Relaxed structures from a DFT study of Zn on Ni's site at the 1/2⟨110⟩ edge dislocation in Ni (Fm-3m)

They can include metastable forms and reference structures, such as a clean host or a free molecule. Learned potentials proposed many of the starting structures, and made any amorphous part.

The defect in the perfect supercell (Ni287Zn, net moment 183.1 μB), relaxed in RPBE with the first 48 atoms held:
288
Lattice="20.1097 0 0 10.0548 18.4719 0 0 0 8.7077" pbc="T T T"
Ni 5.027 6.157 0
Ni 7.541 6.157 0
Ni 10.055 6.157 0
Ni 12.569 6.157 0
Ni 8.798 2.052 0.726
Ni 16.339 8.21 0.726
Ni 18.853 8.21 0.726
Ni 21.367 8.21 0.726
Ni 18.853 14.367 0.726
Ni 7.541 4.105 1.451
Ni 10.055 4.105 1.451
Ni 17.596 10.262 1.451
Ni 20.11 10.262 1.451
Ni 8.798 0 2.177
Ni 6.284 6.157 2.177
Ni 8.798 6.157 2.177
Ni 11.312 6.157 2.177
Ni 18.853 12.315 2.177
Ni 15.082 8.21 2.903
Ni 17.596 8.21 2.903
Ni 20.11 8.21 2.903
Ni 22.623 8.21 2.903
Ni 8.798 4.105 3.628
Ni 18.853 10.262 3.628
Ni 5.027 6.157 4.354
Ni 7.541 6.157 4.354
Ni 10.055 6.157 4.354
Ni 12.569 6.157 4.354
Ni 8.798 2.052 5.08
Ni 16.339 8.21 5.08
Ni 18.853 8.21 5.08
Ni 21.367 8.21 5.08
Ni 18.853 14.367 5.08
Ni 7.541 4.105 5.805
Ni 10.055 4.105 5.805
Ni 17.596 10.262 5.805
Ni 20.11 10.262 5.805
Ni 8.798 0 6.531
Ni 6.284 6.157 6.531
Ni 8.798 6.157 6.531
Ni 11.312 6.157 6.531
Ni 18.853 12.315 6.531
Ni 15.082 8.21 7.257
Ni 17.596 8.21 7.257
Ni 20.11 8.21 7.257
Ni 22.623 8.21 7.257
Ni 8.798 4.105 7.982
Ni 18.853 10.262 7.982
Ni 0.013 0.022 0.006
Ni 2.519 0.002 0.001
Ni 5.03 0.001 0.001
Ni 7.542 0 0
Ni 10.054 0 0
Ni 12.565 0.001 0.001
Ni 15.077 0.002 0.001
Ni 17.582 0.022 0.007
Ni 15.082 6.159 0
Ni 17.596 6.159 0
Ni 20.11 6.159 0
Ni 22.624 6.159 0
Ni 7.541 12.309 0.002
Ni 10.055 12.309 0.002
Ni 12.568 12.314 0
Ni 15.083 12.314 0
Ni 17.596 12.314 0
Ni 20.11 12.314 0
Ni 22.623 12.314 0
Ni 25.137 12.314 0
Ni 1.263 2.062 0.728
Ni 3.773 2.054 0.727
Ni 6.285 2.053 0.726
Ni 11.311 2.053 0.726
Ni 13.822 2.054 0.727
Ni 16.333 2.062 0.728
Ni 18.853 2.058 0.724
Ni 6.284 8.209 0.726
Ni 8.798 8.208 0.726
Ni 11.312 8.209 0.726
Ni 13.825 8.21 0.726
Ni 23.88 8.21 0.726
Ni 8.797 14.345 0.742
Ni 11.309 14.369 0.725
Ni 13.826 14.367 0.725
Ni 16.34 14.367 0.725
Ni 21.366 14.367 0.725
Ni 23.879 14.367 0.725
Ni 26.396 14.369 0.725
Ni 2.515 4.106 1.451
Ni 5.028 4.106 1.452
Ni 12.568 4.106 1.452
Ni 15.081 4.106 1.452
Ni 17.596 4.109 1.45
Ni 20.11 4.109 1.45
Ni 7.541 10.259 1.453
Ni 10.055 10.259 1.453
Ni 12.569 10.262 1.452
Ni 15.082 10.262 1.451
Ni 22.623 10.262 1.451
Ni 25.137 10.262 1.452
Ni 10.068 16.42 1.471
Ni 12.574 16.421 1.453
Ni 15.086 16.42 1.452
Ni 17.597 16.419 1.451
Ni 20.108 16.419 1.451
Ni 22.619 16.42 1.452
Ni 25.131 16.421 1.453
Ni 27.637 16.42 1.471
Ni 1.261 0.003 2.176
Ni 3.772 0.001 2.178
Ni 6.285 0 2.178
Ni 11.31 0.001 2.178
Ni 13.823 0.001 2.178
Ni 16.334 0.003 2.176
Ni 18.852 -0.001 2.172
Ni 3.771 6.158 2.177
Ni 13.825 6.158 2.177
Ni 16.339 6.159 2.177
Ni 18.853 6.159 2.177
Ni 21.367 6.159 2.177
Ni 8.798 12.306 2.185
Ni 11.311 12.315 2.178
Ni 13.826 12.314 2.176
Ni 16.34 12.314 2.177
Ni 21.366 12.314 2.176
Ni 23.88 12.314 2.176
Ni 26.395 12.315 2.178
Ni 2.516 2.054 2.904
Ni 5.029 2.053 2.904
Ni 7.542 2.053 2.903
Ni 10.054 2.053 2.903
Ni 12.567 2.053 2.903
Ni 15.08 2.054 2.904
Ni 17.595 2.054 2.898
Ni 20.11 2.054 2.898
Ni 5.027 8.21 2.903
Ni 7.541 8.208 2.903
Ni 10.055 8.208 2.904
Ni 12.568 8.21 2.903
Ni 10.055 14.366 2.908
Ni 12.571 14.366 2.901
Ni 15.083 14.367 2.902
Ni 17.596 14.367 2.902
Ni 20.109 14.367 2.902
Ni 22.622 14.367 2.902
Ni 25.135 14.366 2.901
Ni 27.65 14.366 2.908
Ni 3.771 4.106 3.629
Ni 6.285 4.105 3.628
Ni 11.311 4.105 3.629
Ni 13.825 4.106 3.629
Ni 16.339 4.105 3.628
Ni 18.853 4.106 3.627
Ni 21.367 4.105 3.628
Ni 6.284 10.262 3.629
Ni 8.798 10.261 3.63
Ni 11.312 10.262 3.629
Ni 13.826 10.261 3.628
Ni 16.34 10.262 3.628
Ni 21.366 10.262 3.628
Ni 23.88 10.261 3.628
Ni 11.323 16.419 3.628
Ni 13.831 16.419 3.628
Ni 16.341 16.419 3.628
Ni 18.853 16.419 3.628
Ni 21.364 16.419 3.628
Ni 23.874 16.419 3.628
Ni 26.382 16.419 3.628
Ni 28.907 16.42 3.628
Ni 0.001 0.001 4.348
Ni 17.595 0.001 4.348
Ni 2.516 0.001 4.356
Ni 5.029 0.001 4.355
Ni 7.542 0 4.354
Ni 10.054 0 4.354
Ni 12.567 0.001 4.355
Ni 15.08 0.001 4.356
Ni 15.083 6.157 4.354
Ni 17.596 6.159 4.353
Ni 20.11 6.159 4.353
Ni 22.623 6.157 4.354
Ni 7.54 12.313 4.358
Ni 10.056 12.313 4.358
Ni 12.571 12.313 4.353
Ni 15.083 12.314 4.353
Ni 17.596 12.314 4.354
Ni 20.109 12.314 4.354
Ni 22.622 12.314 4.353
Ni 25.135 12.313 4.352
Ni 1.256 2.053 5.079
Ni 3.771 2.053 5.08
Ni 6.285 2.053 5.08
Ni 11.311 2.053 5.08
Ni 13.825 2.053 5.08
Ni 16.34 2.053 5.079
Ni 18.853 2.061 5.072
Ni 6.284 8.208 5.08
Ni 8.798 8.208 5.08
Ni 11.312 8.208 5.08
Ni 13.825 8.21 5.08
Ni 23.88 8.209 5.08
Ni 8.798 14.368 5.085
Ni 11.316 14.364 5.08
Ni 13.828 14.366 5.079
Ni 16.34 14.367 5.079
Ni 21.365 14.367 5.079
Ni 23.878 14.366 5.079
Ni 26.389 14.364 5.08
Ni 2.514 4.105 5.805
Ni 5.027 4.105 5.805
Ni 12.568 4.105 5.806
Ni 15.082 4.105 5.805
Ni 17.595 4.108 5.804
Ni 20.11 4.108 5.804
Ni 7.541 10.258 5.806
Ni 10.055 10.258 5.806
Ni 12.569 10.261 5.805
Ni 15.083 10.261 5.805
Ni 22.623 10.261 5.805
Ni 25.136 10.261 5.805
Ni 10.069 16.419 5.785
Ni 12.574 16.418 5.804
Ni 15.086 16.419 5.804
Ni 17.597 16.419 5.805
Ni 20.108 16.42 5.805
Ni 22.619 16.419 5.804
Ni 25.131 16.418 5.804
Ni 27.637 16.419 5.785
Ni 1.254 -0.002 6.532
Ni 3.771 0 6.532
Ni 6.285 0 6.531
Ni 11.311 0 6.531
Ni 13.824 0 6.532
Ni 16.341 -0.002 6.532
Ni 18.852 0.023 6.514
Ni 3.77 6.157 6.531
Ni 13.826 6.157 6.531
Ni 16.339 6.158 6.53
Ni 18.853 6.159 6.53
Ni 21.367 6.158 6.53
Ni 8.798 12.309 6.532
Ni 11.317 12.305 6.529
Ni 13.828 12.313 6.53
Ni 16.34 12.314 6.53
Ni 21.366 12.314 6.53
Ni 23.877 12.313 6.53
Ni 26.388 12.305 6.529
Ni 2.514 2.053 7.256
Ni 5.028 2.053 7.257
Ni 7.541 2.053 7.257
Ni 10.055 2.053 7.257
Ni 12.568 2.053 7.257
Ni 15.082 2.053 7.257
Ni 17.595 2.058 7.255
Ni 20.11 2.058 7.255
Ni 5.027 8.209 7.257
Ni 7.541 8.208 7.257
Ni 10.055 8.208 7.257
Ni 12.569 8.209 7.257
Ni 10.068 14.345 7.25
Ni 27.637 14.345 7.25
Ni 12.573 14.365 7.256
Ni 15.085 14.366 7.255
Ni 17.597 14.367 7.256
Ni 20.109 14.367 7.256
Ni 22.62 14.366 7.255
Ni 25.132 14.365 7.256
Ni 3.771 4.105 7.982
Ni 6.284 4.105 7.982
Ni 11.312 4.105 7.982
Ni 13.825 4.105 7.982
Ni 16.338 4.109 7.981
Ni 18.853 4.107 7.981
Ni 21.367 4.108 7.981
Ni 6.284 10.259 7.983
Ni 8.798 10.26 7.983
Ni 11.312 10.259 7.983
Ni 13.825 10.262 7.982
Ni 16.339 10.262 7.982
Ni 21.366 10.262 7.982
Ni 23.88 10.262 7.982
Ni 11.339 16.419 7.982
Ni 13.837 16.419 7.982
Ni 16.34 16.419 7.982
Ni 18.853 16.419 7.982
Ni 21.365 16.419 7.982
Ni 23.869 16.419 7.982
Ni 26.366 16.42 7.982
Zn 28.907 16.42 7.982
